Relaxed structures: Pnma YF3(101) on Fd-3m C(110)

1 cell of YF3(101) on 6 of C(110), with [010] along [001]; the film is strained by +4.1% and −2.1% in the plane and −0.4% along its normal. The learned potential PET-MAD placed the film on the substrate, for up to three pairs of terminations. DFT then relaxed up to 6 Å on each side of the interface, with the rest of the substrate held and the rest of the film rigid, and the same atoms of each slab alone.

The strained slab of Pnma YF3(101) alone (72 F and 24 Y atoms), relaxed in r2SCAN+rVV10:
96
Lattice="0 7.1176 0 -7.5494 0 0 0 0 35.84" pbc="T T F"
F -7.006 0.615 7.076
F -3.302 0.616 7.577
F -1.624 2.754 7.83
F -1.623 5.595 7.831
Y -5.282 0.616 8.39
Y -1.257 0.616 8.507
F -4.642 2.895 8.58
F -4.642 5.454 8.58
Y -2.685 4.174 9.097
F -6.934 2.04 9.157
F -6.933 6.31 9.159
Y -6.197 4.175 9.737
F -2.541 1.915 9.992
F -2.542 6.436 9.992
F -0.829 4.175 10.334
F -4.897 0.616 10.547
F -4.194 4.175 10.902
F -0.609 0.616 11.2
F -6.5 2.881 11.562
F -6.499 5.466 11.563
Y -2.742 0.617 11.843
Y -6.267 0.616 12.346
F -2.16 2.872 12.386
F -2.159 5.478 12.387
F -4.431 1.939 12.711
F -4.431 6.412 12.711
Y -0.355 4.173 12.81
Y -3.83 4.178 13.247
F -0.087 1.928 13.585
F -0.086 6.416 13.585
F -5.984 4.167 13.972
F -2.407 0.615 14.12
F -1.794 4.172 14.58
F -5.768 0.619 14.73
F -4.115 2.862 15.116
F -4.116 5.489 15.115
Y -0.373 0.611 15.453
Y -3.862 0.616 15.896
F -7.319 2.864 15.967
F -7.314 5.495 15.97
F -2.041 1.925 16.307
F -2.046 6.413 16.305
Y -5.499 4.173 16.378
Y -1.437 4.178 16.821
F -5.244 1.928 17.159
F -5.242 6.416 17.159
F -3.591 4.167 17.546
F -0.014 0.615 17.694
F -6.95 4.172 18.154
F -3.375 0.619 18.304
F -1.721 2.862 18.69
F -1.723 5.489 18.689
Y -5.529 0.611 19.027
Y -1.469 0.616 19.47
F -4.925 2.864 19.541
F -4.92 5.495 19.544
F -7.197 1.925 19.881
F -7.202 6.413 19.879
Y -3.105 4.173 19.952
Y -6.593 4.178 20.395
F -2.85 1.928 20.733
F -2.849 6.416 20.733
F -1.197 4.167 21.12
F -5.17 0.615 21.268
F -4.557 4.172 21.728
F -0.982 0.619 21.878
F -6.877 2.862 22.264
F -6.879 5.489 22.263
Y -3.136 0.611 22.601
Y -6.625 0.616 23.044
F -2.532 2.864 23.115
F -2.527 5.495 23.118
F -4.804 1.916 23.468
Y -0.703 4.175 23.504
F -4.805 6.429 23.467
Y -4.23 4.174 24.009
F -0.474 1.911 24.29
F -0.471 6.439 24.292
F -6.361 4.174 24.645
F -2.769 0.616 24.95
F -2.088 4.174 25.297
F -6.143 0.617 25.521
F -4.438 2.878 25.869
F -4.438 5.473 25.868
Y -0.774 0.617 26.124
F -0.034 2.756 26.704
F -0.032 5.596 26.703
Y -4.288 0.618 26.758
F -2.322 1.896 27.282
F -2.32 6.456 27.282
Y -5.714 4.178 27.365
Y -1.694 4.176 27.459
F -5.345 2.03 28.039
F -5.345 6.325 28.038
F -3.665 4.178 28.308
F -7.533 4.175 28.804
